Relaxed structures from a DFT study of gaseous Ir(N2); name: (dinitrogen)iridium

They can include metastable forms and fragments. An ion may have rearranged or come apart. Learned potentials proposed many of the starting structures.

The neutral form of Ir(N2) (1 Ir and 2 N atoms, doublet), relaxed in ωB97X-D3(BJ):
3
pbc="F F F"
Ir -0.465 1.026 -1.125
N 0.071 -0.157 0.172
N 0.394 -0.869 0.953

The cation of Ir(N2) (1 Ir and 2 N atoms, charge +1, triplet), relaxed in ωB97X-D3(BJ):
3
pbc="F F F"
Ir -0.479 1.079 -1.173
N 0.082 -0.186 0.202
N 0.397 -0.894 0.972

The anion of Ir(N2) (1 Ir and 2 N atoms, charge -1, singlet), relaxed in ωB97X-D3(BJ):
3
pbc="F F F"
Ir -0.502 0.97 -1.099
N 0.068 -0.132 0.149
N 0.434 -0.838 0.949
